Relaxed crystal structures

PmPd4Hg (F-43m), relaxed in r2SCAN:
{"group": "F-43m", "cell": {"a": 7.588}, "sites": [["Pm", "4a", 0, 0, 0], ["Pd", "16e", 0.6246, 0.6246, 0.6246], ["Hg", "4c", 0.25, 0.25, 0.25]]}

PmPd7H2 (Fm-3m), relaxed in r2SCAN:
{"group": "Fm-3m", "cell": {"a": 8.15}, "sites": [["Pm", "4a", 0, 0, 0], ["Pd", "4b", 0.5, 0.5, 0.5], ["Pd", "24d", 0, 0.25, 0.25], ["H", "8c", 0.25, 0.25, 0.25]]}

PmPd6H (R-3), relaxed in r2SCAN:
{"group": "R-3", "cell": {"a": 7.624, "c": 7.105}, "sites": [["Pm", "3a", 0, 0, 0], ["Pd", "18f", 0.9604, 0.1976, 0.3418], ["H", "3b", 0, 0, 0.5]]}

PmPd2Tl (Fm-3m), relaxed in r2SCAN:
{"group": "Fm-3m", "cell": {"a": 6.901}, "sites": [["Pm", "4a", 0, 0, 0], ["Tl", "4b", 0.5, 0.5, 0.5], ["Pd", "8c", 0.25, 0.25, 0.25]]}

PmPd2In (Fm-3m), relaxed in r2SCAN:
{"group": "Fm-3m", "cell": {"a": 6.857}, "sites": [["Pm", "4a", 0, 0, 0], ["In", "4b", 0.5, 0.5, 0.5], ["Pd", "8c", 0.25, 0.25, 0.25]]}

PmPd2Pb (Fm-3m), relaxed in r2SCAN:
{"group": "Fm-3m", "cell": {"a": 6.939}, "sites": [["Pm", "4a", 0, 0, 0], ["Pb", "4b", 0.5, 0.5, 0.5], ["Pd", "8c", 0.25, 0.25, 0.25]]}

Pm3Pd20As6 (Fm-3m), relaxed in r2SCAN:
{"group": "Fm-3m", "cell": {"a": 12.514}, "sites": [["Pm", "4a", 0, 0, 0], ["Pm", "8c", 0.25, 0.25, 0.25], ["Pd", "32f", 0.3834, 0.3834, 0.3834], ["Pd", "48h", 0, 0.1747, 0.1747], ["As", "24e", 0.2641, 0, 0]]}

Pm3Pd20P6 (Fm-3m), relaxed in r2SCAN:
{"group": "Fm-3m", "cell": {"a": 12.253}, "sites": [["Pm", "4a", 0, 0, 0], ["Pm", "8c", 0.25, 0.25, 0.25], ["Pd", "32f", 0.3857, 0.3857, 0.3857], ["Pd", "48h", 0, 0.1734, 0.1734], ["P", "24e", 0.2627, 0, 0]]}

Pm3Pd20P7 (Fm-3m), relaxed in r2SCAN:
{"group": "Fm-3m", "cell": {"a": 12.394}, "sites": [["Pm", "4a", 0, 0, 0], ["Pm", "8c", 0.25, 0.25, 0.25], ["Pd", "32f", 0.3818, 0.3818, 0.3818], ["Pd", "48h", 0, 0.1732, 0.1732], ["P", "24e", 0.2581, 0, 0], ["P", "4b", 0.5, 0.5, 0.5]]}

PmPd7As2 (Fm-3m), relaxed in r2SCAN:
{"group": "Fm-3m", "cell": {"a": 12.599}, "sites": [["Pm", "4a", 0, 0, 0], ["Pm", "8c", 0.25, 0.25, 0.25], ["Pd", "4b", 0.5, 0.5, 0.5], ["Pd", "32f", 0.3763, 0.3763, 0.3763], ["Pd", "48h", 0, 0.1736, 0.1736], ["As", "24e", 0.2672, 0, 0]]}
